Relaxed structures: AuGa2 on InAs(110)

The contact is strained to fit the semiconductor's face, in one or more orientations, and the learned potential PET-MAD chose the terminations. DFT then relaxed each cell, with the semiconductor's middle held.

A periodic cell with two interfaces (24 As, 14 Au, 28 Ga and 24 In atoms), relaxed in r2SCAN:
90
Lattice="4.319 6.1079 0 -4.319 6.1079 0 2.1561 -3.0019 41.0275" pbc="T T T"
In 0 6.108 1.08
In 4.319 6.108 1.08
As -2.16 7.635 1.08
As 2.159 7.635 1.08
In 2.159 3.054 3.239
As 0 4.581 3.239
In 2.159 9.162 3.239
As 0 10.689 3.239
In 0 6.108 5.399
In 4.319 6.108 5.399
As -2.16 7.635 5.399
As 2.16 7.635 5.399
In 2.155 3.066 7.548
In 2.154 9.174 7.548
As -0.005 4.597 7.562
As -0.005 10.705 7.562
In -0.009 0.037 9.714
In -0.009 6.145 9.714
As -2.168 7.67 9.713
As 2.151 7.67 9.713
In 2.148 3.049 11.91
As -0.011 4.671 11.932
As 4.308 4.671 11.932
In 2.148 9.156 11.909
Ga -0.01 6.004 14.04
Ga 4.309 6.004 14.04
Au 2.149 1.375 14.125
Au 2.149 7.483 14.126
Ga -0.011 2.739 14.227
Ga -0.011 8.847 14.227
Au -0.01 4.416 16.189
Au 4.309 4.416 16.189
Ga -2.169 5.874 16.173
Ga 2.15 5.874 16.173
Ga 2.149 2.963 16.352
Ga 2.149 9.07 16.352
Au 2.152 1.292 18.388
Ga -0.007 2.83 18.367
Ga -0.008 5.922 18.38
Ga 4.311 5.922 18.38
Au 2.152 7.4 18.388
Ga -0.007 8.937 18.367
Ga 2.155 2.882 20.515
Au -0.004 4.358 20.515
Au 4.315 4.358 20.515
Ga -2.163 5.83 20.519
Ga 2.155 5.83 20.519
Ga 2.155 8.99 20.515
Au 2.158 1.301 22.647
Ga -0.002 5.929 22.648
Ga 4.317 5.929 22.648
Au 2.158 7.409 22.647
Ga -0.002 2.838 22.668
Ga 4.317 2.838 22.668
Ga 2.159 2.983 24.675
Ga 2.159 9.091 24.675
Au 0 4.436 24.843
Au 4.319 4.435 24.843
Ga 2.159 -0.213 24.864
Ga 2.159 5.895 24.864
Ga 0.002 2.769 26.813
Ga 4.321 2.769 26.813
Au 2.162 1.407 26.907
Au 2.162 7.515 26.907
Ga 0.002 6.035 26.983
Ga 4.321 6.035 26.983
In -2.156 3.092 29.117
In 2.163 3.091 29.117
As 0.003 4.714 29.097
As 4.322 4.714 29.098
In 0.001 0.084 31.313
As 2.161 1.609 31.315
In 0.001 6.192 31.313
As 2.161 7.717 31.315
In -2.16 3.116 33.478
In 2.159 3.116 33.478
As -0.001 4.647 33.466
As 4.318 4.647 33.466
In -0.003 0.052 35.629
As 2.156 1.579 35.629
In -0.003 6.16 35.629
As 2.156 7.687 35.629
In -2.163 3.106 37.788
In 2.156 3.106 37.788
As -0.003 4.633 37.788
As 4.316 4.633 37.788
In -0.003 0.052 39.948
As 2.156 1.579 39.948
In -0.003 6.16 39.948
As 2.156 7.687 39.948

A periodic cell with two interfaces (36 As, 21 Au, 42 Ga and 36 In atoms), relaxed in r2SCAN:
135
Lattice="4.319 6.1079 0 -8.6379 6.1079 0 2.1541 -3.0416 41.3154" pbc="T T T"
In 0 0 1.08
As -2.159 1.527 1.08
In -4.319 6.108 1.08
In 0 6.108 1.08
As -6.478 7.635 1.08
As -2.16 7.635 1.08
In -2.16 3.054 3.239
In 2.16 3.054 3.239
As -4.319 4.581 3.239
As 0 4.581 3.239
In -2.159 9.162 3.239
As -4.319 10.689 3.239
In 0 0 5.399
As -2.159 1.527 5.399
In -4.319 6.108 5.399
In 0 6.108 5.399
As -6.478 7.635 5.399
As -2.16 7.635 5.399
In -2.176 3.085 7.537
As 0.024 4.552 7.531
In -2.164 9.19 7.521
As -4.315 10.712 7.55
In 2.194 3.042 7.566
As -4.335 4.608 7.598
As -2.159 7.533 9.569
In 0.016 0.071 9.678
As -2.159 1.552 9.68
In 0.032 6.091 9.665
In -4.36 6.077 9.834
As -6.461 7.682 9.763
In -2.185 8.954 11.737
As 4.417 4.605 11.766
In -2.185 2.972 11.912
As 0.031 4.678 11.91
In 2.213 3.081 11.963
As -4.344 4.587 12.082
Ga -0.218 6.294 13.883
Ga -1.74 1.021 14.036
Au 0.408 -0.494 14.123
Au -2.338 7.783 14.206
Ga 1.167 2.011 14.32
Ga -6.005 4.246 14.299
Ga -3.034 5.29 14.274
Ga -4.609 9.066 14.304
Au -1.012 3.571 14.444
Au 1.153 6.621 16.199
Ga 3.326 5.114 16.308
Ga -6.766 6.154 16.264
Ga -2.531 3.067 16.429
Ga 0.536 4.094 16.407
Au -4.555 4.696 16.401
Ga -3.801 7.2 16.357
Ga -0.945 8.231 16.393
Au 2.625 2.544 16.504
Ga -1.728 1.021 18.441
Au 0.454 -0.436 18.473
Au -1.007 3.595 18.519
Ga -6.048 4.14 18.479
Ga -3.09 5.152 18.536
Ga -0.232 6.148 18.452
Ga -4.482 9.211 18.518
Ga 1.11 2.094 18.57
Au -2.356 7.674 18.558
Ga 0.482 4.11 20.65
Au -4.619 4.665 20.649
Ga 1.897 0.072 20.651
Au 2.66 2.594 20.65
Ga -2.475 3.093 20.65
Ga 3.328 5.144 20.651
Au 1.196 6.638 20.651
Ga -3.873 7.177 20.65
Ga -0.873 8.22 20.651
Ga 1.111 2.099 22.731
Au -2.357 7.679 22.745
Au 0.454 -0.431 22.831
Ga 4.154 3.107 22.784
Au -1.008 3.6 22.781
Ga -6.047 4.145 22.822
Ga -3.091 5.157 22.765
Ga -1.729 1.025 22.863
Ga -0.231 6.153 22.852
Au 2.625 2.552 24.802
Ga -2.53 3.075 24.874
Ga 0.536 4.102 24.897
Au -4.555 4.704 24.903
Ga -3.8 7.209 24.95
Ga -0.946 8.238 24.912
Ga 1.873 0.053 25.043
Ga 3.329 5.123 25
Au 1.154 6.63 25.111
Au -1.011 3.58 26.862
Ga 1.169 2.022 26.988
Ga 4.03 2.969 27.002
Ga -6.003 4.254 27.008
Ga -3.035 5.298 27.034
Au -2.336 7.792 27.102
Au 0.41 -0.484 27.186
Ga -1.739 1.032 27.274
Ga -0.221 6.295 27.423
As -4.338 4.597 29.229
In 2.218 3.09 29.347
In -2.176 2.986 29.401
As 0.037 4.69 29.403
As 4.422 4.615 29.545
In -2.178 8.965 29.571
As 2.181 1.585 31.549
In -4.355 6.088 31.479
In 0.02 0.08 31.636
As -2.154 1.563 31.633
In 0.037 6.103 31.649
As -2.155 7.545 31.743
In 2.195 3.052 33.747
As -4.334 4.62 33.716
In -2.175 3.097 33.776
As 0.025 4.564 33.784
As 4.324 4.615 33.766
In -2.163 9.201 33.792
In -0.005 0.012 35.917
As -2.165 1.539 35.917
As 2.154 1.539 35.917
In -4.324 6.12 35.917
In -0.005 6.12 35.917
As -2.165 7.647 35.917
In -2.165 3.066 38.076
In 2.154 3.066 38.076
As -4.324 4.593 38.076
As -0.005 4.593 38.076
As 4.314 4.593 38.076
In -2.165 9.174 38.076
In -0.005 0.012 40.236
As -2.165 1.539 40.236
As 2.154 1.539 40.236
In -4.324 6.12 40.236
In -0.005 6.12 40.236
As -2.165 7.647 40.236

A periodic cell with two interfaces (39 As, 16 Au, 36 Ga and 39 In atoms), relaxed in r2SCAN:
130
Lattice="0 6.1079 0 -12.9569 0 0 -2.1826 3.0749 41.5652" pbc="T T T"
As -10.797 1.527 1.08
As -6.478 1.527 1.08
As -2.159 1.527 1.08
In -12.957 6.108 1.08
In -8.638 6.108 1.08
In -4.319 6.108 1.08
In -10.797 3.054 3.239
In -6.478 3.054 3.239
In -2.159 3.054 3.239
As -12.957 4.581 3.239
As -8.638 4.581 3.239
As -4.319 4.581 3.239
As -10.797 1.527 5.399
As -6.478 1.527 5.399
As -2.159 1.527 5.399
In -12.957 6.108 5.399
In -8.638 6.108 5.399
In -4.319 6.108 5.399
As -12.959 4.577 7.548
In -6.486 3.048 7.557
In -10.797 3.054 7.566
In -2.164 3.056 7.561
As -8.639 4.582 7.559
As -4.328 4.58 7.553
As -10.799 1.522 9.729
As -6.497 1.546 9.725
As -2.162 1.525 9.719
In -12.957 6.104 9.705
In -8.651 6.108 9.722
In -4.328 6.134 9.695
In -6.499 3.168 11.832
As -12.938 4.477 11.804
In -10.766 2.987 11.935
In -2.197 3.057 11.881
As -8.689 4.636 11.918
As -4.312 4.636 11.863
As -6.489 1.619 13.932
In -12.971 5.989 13.932
As -2.158 1.431 13.992
As -10.848 1.47 14.142
In -8.598 6.1 14.149
In -4.397 6.077 14.087
Ga -1.411 2.263 16.156
Ga -6.442 2.54 16.198
Ga -11.618 2.643 16.207
Ga -13.458 4.649 16.243
Ga -7.768 4.806 16.311
Ga -5.003 4.751 16.29
Au -3.05 3.635 17.532
Au -9.65 3.569 17.568
Au -12.882 6.736 17.601
Au -6.326 6.609 17.699
Ga -7.998 2.049 18.891
Ga -4.65 2.067 18.883
Ga -11.302 5.082 18.896
Ga -11.147 2.001 18.966
Ga -1.602 2.072 19.022
Ga -7.969 5.012 19.001
Ga -4.684 5.04 19.013
Ga -1.412 5.047 18.975
Au -12.794 3.486 20.446
Au -6.325 3.465 20.408
Au -9.586 6.553 20.374
Au -3.086 6.557 20.429
Ga -7.955 1.966 21.843
Ga -7.946 5.024 21.823
Ga -11.201 1.95 21.86
Ga -4.699 1.982 21.862
Ga -1.473 1.973 21.897
Ga -11.181 5.036 21.86
Ga -4.73 5.005 21.861
Ga -1.471 5.017 21.877
Au -9.565 3.509 23.295
Au -3.111 3.505 23.348
Au -12.806 6.526 23.309
Au -6.32 6.547 23.276
Ga -11.176 2.002 24.707
Ga -7.889 2.005 24.749
Ga -1.486 1.971 24.717
Ga -8.09 5.141 24.699
Ga -4.83 2.042 24.825
Ga -11.132 5.133 24.835
Ga -4.666 5.07 24.753
Ga -1.526 5.117 24.824
Au -12.811 3.576 26.023
Au -6.405 3.705 26.119
Au -3.17 6.639 26.151
Au -9.539 6.707 26.185
Ga -11.487 7.825 27.432
Ga -14.251 7.881 27.412
Ga -12.927 5.613 27.524
Ga -5.14 5.714 27.512
Ga -6.97 7.721 27.472
Ga -7.897 5.34 27.561
In -10.882 3.044 29.635
In -2.126 3.069 29.574
As -4.375 4.547 29.581
As -8.644 4.507 29.725
In -6.499 2.958 29.783
As -12.974 4.695 29.791
In -8.684 6.132 31.839
In -4.296 6.064 31.789
As -2.219 7.712 31.805
In -12.988 6.241 31.892
As -6.469 7.554 31.912
As -10.801 7.71 31.859
In -10.819 3.103 34.025
In -6.492 3.075 34.01
In -2.188 3.075 34.004
As -12.99 4.622 34.001
As -8.654 4.603 34.002
As -4.334 4.601 33.997
In -12.98 6.129 36.166
In -8.661 6.129 36.166
In -4.342 6.129 36.166
As -10.821 7.656 36.166
As -6.502 7.656 36.166
As -2.183 7.656 36.166
In -10.821 3.075 38.326
In -6.502 3.075 38.326
In -2.183 3.075 38.326
As -12.98 4.602 38.326
As -8.661 4.602 38.326
As -4.342 4.602 38.326
In -12.98 6.129 40.486
In -8.661 6.129 40.486
In -4.342 6.129 40.486
As -10.821 7.656 40.486
As -6.502 7.656 40.486
As -2.183 7.656 40.486
